Relaxed surfaces of FrRu2P2 (I4/mmm)

Miller indices refer to the conventional cell with roughly a = 4.0 Å, c = 14.4 Å. A slab's termination, or an adsorbate's site, needn't be the most stable one. Unless it was free, the lattice is the bulk crystal's, which may come from another functional.

A (001) slab (4 Fr, 8 P and 8 Ru atoms), relaxed in r2SCAN:
20
Lattice="5.7233 0 0 0 5.7233 0 0 0 31.1168" pbc="T T F"
Fr 0 0 8.685
P 2.862 0 10.859
P 0 2.862 10.859
Ru 1.432 1.432 11.953
Ru 4.292 1.432 11.953
Ru 1.432 4.292 11.953
Ru 4.292 4.292 11.953
P 2.862 2.862 13.045
P 0 0 13.052
Fr 2.862 0 15.558
Fr 0 2.862 15.558
P 0 0 18.072
P 2.862 2.862 18.065
Ru 1.43 1.43 19.164
Ru 4.293 1.43 19.164
Ru 1.43 4.293 19.164
Ru 4.293 4.293 19.164
P 2.862 0 20.258
P 0 2.862 20.258
Fr 2.862 2.862 22.431

A (101) slab (4 Fr, 8 P and 8 Ru atoms), relaxed in r2SCAN:
20
Lattice="4.047 0 0 -2.0235 7.487 0 0 0 30.9278" pbc="T T F"
P 2.023 2.109 8.409
Ru 0 3.026 8.773
Fr 2.023 6.522 9.288
Ru 2.023 2.45 10.646
P 0 3.498 10.968
P 2.023 0.783 12.232
Ru 0 1.829 12.551
Fr 2.023 5.34 13.511
Ru 2.023 1.279 14.487
P 0 2.329 14.787
P 0 7.177 16.141
Ru 0 0.739 16.441
Fr 2.023 4.166 17.417
Ru 2.023 0.189 18.377
P 0 1.235 18.695
P 0 6.007 19.96
Ru 2.023 7.055 20.282
Fr 2.023 2.984 21.64
Ru 0 6.479 22.155
P 2.023 7.396 22.519

A (112) slab (6 Fr, 12 P and 12 Ru atoms), relaxed in r2SCAN:
30
Lattice="5.7233 0 0 0 7.7556 0 0 0 31.852" pbc="T T F"
P 0 4.152 8.489
Fr 2.862 6.795 8.629
Ru 1.501 2.797 9.356
Ru 4.222 2.797 9.356
P 0 1.275 10.192
P 2.862 3.386 11.106
Ru 1.437 1.752 11.94
Ru 4.286 1.752 11.94
Fr 0 5.664 11.855
P 2.862 0.204 12.853
P 0 2.238 13.659
Ru 1.434 0.703 14.59
Ru 4.289 0.703 14.59
Fr 2.862 4.602 14.593
P 0 6.93 15.529
P 2.862 1.19 16.323
Fr 0 3.518 17.259
Ru 1.427 7.417 17.262
Ru 4.296 7.417 17.262
P 2.862 5.882 18.193
P 0 0.16 18.999
Ru 1.424 6.368 19.912
Ru 4.299 6.368 19.912
Fr 2.862 2.456 19.997
P 0 4.734 20.746
P 2.862 6.845 21.66
Ru 1.361 5.323 22.496
Ru 4.363 5.323 22.496
Fr 0 1.325 23.223
P 2.862 3.968 23.363

A (102) slab (6 Fr, 12 P and 12 Ru atoms), relaxed in r2SCAN:
30
Lattice="4.047 0 0 0 16.5334 0 0 0 26.5919" pbc="T T F"
P 0 8.64 8.426
Fr 2.023 5.511 8.778
Ru 2.023 1.291 9.029
Ru 2.023 9.448 8.992
P 0 2.182 9.45
P 2.023 15.912 10.189
Fr 0 12.73 10.311
Ru 0 0.31 10.75
Ru 0 8.467 10.688
P 2.023 9.412 11.238
P 0 6.493 11.875
Fr 2.023 3.308 12.445
Ru 2.023 7.449 12.421
Ru 2.023 15.768 12.46
P 0 0.162 13.056
P 2.023 13.742 13.536
Fr 0 10.595 14.147
Ru 0 14.669 14.132
Ru 0 6.454 14.17
P 2.023 7.411 14.717
P 0 4.492 15.354
Ru 2.023 13.594 15.842
Ru 2.023 5.437 15.904
Fr 2.023 1.173 16.281
P 0 14.525 16.403
P 2.023 11.721 17.142
Ru 0 4.455 17.6
Ru 0 12.613 17.563
Fr 0 8.393 17.814
P 2.023 5.263 18.165

A (103) slab (5 Fr, 10 P and 10 Ru atoms), relaxed in r2SCAN:
25
Lattice="4.047 0 0 -2.0235 9.424 0 0 0 30.6298" pbc="T T F"
Ru 2.023 2.795 8.481
Fr 2.023 6.997 9.023
P 0 3.595 9.056
P 2.023 0.691 9.256
Ru 0 1.508 9.975
Ru 2.023 0.155 11.481
P 0 0.985 12.212
Fr 2.023 4.22 12.215
P 0 7.415 12.267
Ru 2.023 8.249 12.989
Ru 0 6.959 14.534
P 2.024 7.801 15.236
Fr 2.023 1.603 15.315
P 0 4.829 15.394
Ru 2.023 5.672 16.096
Ru 0 4.381 17.64
P 0 2.222 18.418
P 2.023 5.215 18.362
Fr 0 8.411 18.415
Ru 2.023 3.052 19.149
Ru 0 1.699 20.655
P 2.023 2.516 21.374
Fr 0 5.634 21.607
P 2.023 9.036 21.574
Ru 2.023 0.412 22.149

A (100) slab (6 Fr, 12 P and 12 Ru atoms), relaxed in r2SCAN:
30
Lattice="4.047 0 0 0 14.4168 0 0 0 26.8174" pbc="T T F"
Fr 0 0 8.082
P 0 4.377 8.335
P 0 10.04 8.335
Ru 2.023 3.395 8.446
Ru 2.023 11.021 8.446
Fr 2.023 7.208 9.91
P 2.023 2.366 10.447
Ru 0 3.459 10.402
Ru 0 10.958 10.402
P 2.023 12.051 10.447
Ru 2.023 3.567 12.404
P 0 4.658 12.357
P 0 9.758 12.357
Ru 2.023 10.85 12.404
Fr 0 0 12.575
Fr 2.023 7.208 14.242
Ru 0 3.641 14.413
Ru 0 10.775 14.413
P 2.023 2.55 14.461
P 2.023 11.867 14.461
Ru 2.023 3.749 16.416
P 0 4.843 16.37
P 0 9.574 16.37
Ru 2.023 10.667 16.416
Fr 0 0 16.908
Ru 0 3.813 18.371
Ru 0 10.604 18.371
P 2.023 2.831 18.482
P 2.023 11.585 18.482
Fr 2.023 7.208 18.735

A (113) slab (18 Fr, 36 P and 36 Ru atoms), relaxed in r2SCAN:
90
Lattice="11.4465 0 0 2.8616 16.7793 0 0 0 27.8756" pbc="T T F"
Fr 11.447 16.11 7.753
P 5.679 3.873 8.492
P 11.49 3.873 8.49
Fr 2.86 6.434 9.03
Fr 8.586 6.421 9.045
Ru 1.522 2.377 9.117
Ru 4.202 2.377 9.117
Ru 7.195 2.41 9.139
Ru 9.975 2.41 9.139
P 5.71 0.768 9.713
P 11.46 0.768 9.713
P 5.72 11.427 9.691
P 11.45 11.486 9.68
Ru 4.211 9.959 10.322
Ru 7.23 9.958 10.318
Ru 9.95 10 10.321
Ru 12.949 10 10.326
Fr 2.966 13.907 10.579
Fr 8.479 13.906 10.578
P 8.585 2.658 10.941
P 5.721 8.33 10.921
P 11.449 8.366 10.908
P 2.861 2.665 10.957
Ru 1.439 0.923 11.514
Ru 4.285 0.923 11.514
Ru 7.159 0.913 11.495
Ru 10.011 0.913 11.495
Fr 5.713 4.769 12.047
Fr 11.456 4.777 12.04
P 8.582 10.284 12.143
P 11.447 15.997 12.113
P 2.865 10.284 12.154
P 5.723 16.023 12.162
Ru 4.291 8.548 12.724
Ru 7.154 8.55 12.719
Ru 12.881 8.549 12.715
Ru 10.013 8.551 12.71
P 5.732 1.095 13.282
P 11.438 1.095 13.282
Fr 5.723 12.379 13.3
Fr 11.447 12.396 13.263
P 2.862 6.885 13.384
P 8.584 6.884 13.371
Ru 10.025 16.2 13.919
Ru 12.868 16.2 13.919
Ru 4.302 16.231 13.956
Ru 7.145 16.231 13.956
P 5.724 8.768 14.505
P 11.446 8.767 14.491
Fr 2.861 3.256 14.612
Fr 8.585 3.273 14.575
P 2.871 14.557 14.594
P 8.576 14.557 14.594
Ru 1.427 7.103 15.161
Ru 4.295 7.101 15.166
Ru 7.154 7.102 15.156
Ru 10.017 7.104 15.151
P 5.727 5.369 15.733
P 11.443 5.368 15.721
P 11.447 16.408 15.714
Fr 2.852 10.876 15.835
Fr 8.595 10.883 15.829
P 5.723 16.434 15.762
Ru 4.298 14.739 16.38
Ru 7.149 14.74 16.381
Ru 10.024 14.729 16.362
Ru 12.869 14.729 16.362
P 5.723 12.994 16.935
P 11.447 12.987 16.918
P 2.859 7.286 16.967
P 8.587 7.322 16.955
Fr 5.829 1.746 17.298
Fr 11.342 1.746 17.296
Ru 1.359 5.652 17.55
Ru 4.358 5.653 17.554
Ru 7.079 5.694 17.558
Ru 10.097 5.693 17.553
P 2.858 4.166 18.196
P 8.589 4.225 18.185
P 2.848 14.884 18.162
P 8.598 14.884 18.163
Ru 4.334 13.242 18.737
Ru 7.113 13.242 18.737
Fr 5.722 9.231 18.83
Fr 11.448 9.218 18.846
Ru 10.107 13.275 18.759
Ru 12.787 13.275 18.759
P 2.818 11.78 19.386
P 8.629 11.779 19.384
Fr 5.723 16.321 20.123

A (314) slab (9 Fr, 18 P and 18 Ru atoms), relaxed in r2SCAN:
45
Lattice="7.7556 0 0 2.1117 12.6222 0 0 0 27.5539" pbc="T T F"
Fr 6.906 1.78 8.543
Ru 2.818 0.362 8.594
P 3.599 11.199 8.705
P 4.235 4.258 9.453
Ru 2.753 2.674 9.646
Ru 3.802 9.171 9.657
P 2.363 7.427 9.824
Fr 7.797 10.424 9.87
P 3.447 0.752 10.724
Ru 2.798 5.386 10.728
Ru 3.945 11.724 10.86
P 1.201 3.689 11.007
Fr 6.673 6.61 11.056
P 4.351 9.659 11.771
Ru 1.768 1.675 12.018
Ru 2.812 7.949 11.977
P 2.329 12.613 12.219
Fr 5.653 2.971 12.624
P 3.327 5.917 12.939
Ru 1.759 4.265 13.172
Ru 2.791 10.562 13.164
P 9.006 8.848 13.395
Fr 6.7 11.855 13.777
P 2.282 2.239 14.159
Ru 0.742 0.525 14.39
Ru 1.773 6.822 14.381
P 7.961 5.17 14.615
Fr 5.635 8.116 14.93
P 3.315 11.096 15.335
Ru 1.764 9.412 15.536
Ru 0.721 3.138 15.577
P 6.937 1.428 15.783
Fr 4.615 4.477 16.498
P 2.331 7.398 16.547
Ru 9.454 11.985 16.694
Ru 8.49 5.701 16.826
P 7.841 10.335 16.83
Fr 3.491 0.663 17.684
P 1.169 3.66 17.73
Ru 7.485 1.916 17.897
Ru 8.535 8.412 17.908
P 7.053 6.829 18.101
P 9.8 12.51 18.849
Fr 4.381 9.307 19.011
Ru 8.47 10.725 18.96

A (213) slab (7 Fr, 14 P and 14 Ru atoms), relaxed in r2SCAN:
35
Lattice="7.7556 0 0 1.0559 8.9875 0 0 0 27.7092" pbc="T T F"
Fr 6.835 2.223 8.336
Ru 2.656 0.891 8.551
P 4.217 4.852 8.883
P 2.489 8.05 8.898
Ru 2.746 3.297 9.313
Ru 2.772 6.11 10.019
Fr 6.66 7.438 10.138
P 1.149 4.446 10.496
P 3.4 1.487 10.597
Ru 2.858 8.822 10.967
Ru 1.722 2.562 11.764
P 3.304 6.903 12.145
P 0.204 0.908 12.213
Fr 5.655 3.905 12.174
Ru 1.741 5.277 12.573
Ru 1.74 7.995 13.425
P 2.271 3.392 13.812
Fr 4.588 0.372 13.855
P 7.961 6.34 13.897
Ru 0.736 1.736 14.284
Ru 0.735 4.455 15.136
Fr 4.577 5.827 15.535
P 2.273 8.824 15.496
P 6.928 2.829 15.564
Ru 8.51 7.17 15.945
Ru 7.374 0.91 16.742
P 6.832 8.244 17.112
P 1.327 5.286 17.213
Fr 3.572 2.294 17.572
Ru 7.46 3.622 17.691
Ru 7.486 6.434 18.396
P 7.743 1.682 18.812
P 6.015 4.88 18.826
Ru 7.576 8.84 19.158
Fr 3.397 7.509 19.373

A (211) slab (6 Fr, 12 P and 12 Ru atoms), relaxed in r2SCAN:
30
Lattice="7.7556 0 0 -3.1676 8.4768 0 0 0 26.8488" pbc="T T F"
P 1.47 3.257 8.525
Fr 5.686 5.202 8.581
Ru 0.649 8.17 8.758
Ru 2.935 1.98 9.506
P 2.159 6.74 9.585
Ru 1.829 4.597 10.264
P -0.968 8.368 10.277
Fr 6.723 1.542 10.562
Ru 0.663 7.021 11.246
P 3.426 3.229 11.357
P 0.208 4.883 11.934
Ru 2.869 1.083 12.114
Fr 4.558 6.567 12.568
Ru 1.805 3.59 12.954
P 1.208 8.158 13.16
P 1.269 1.462 13.688
Ru 0.671 6.03 13.895
Fr 5.674 3.053 14.281
Ru 2.775 0.06 14.735
P 2.268 4.737 14.915
P -0.95 6.391 15.492
Ru 1.814 2.599 15.603
Fr 3.509 8.078 16.287
P 3.444 1.252 16.571
Ru 0.647 5.023 16.585
P 0.317 2.88 17.264
Ru -0.459 7.639 17.343
Ru 1.827 1.449 18.091
Fr 4.546 4.418 18.268
P 1.006 6.363 18.324
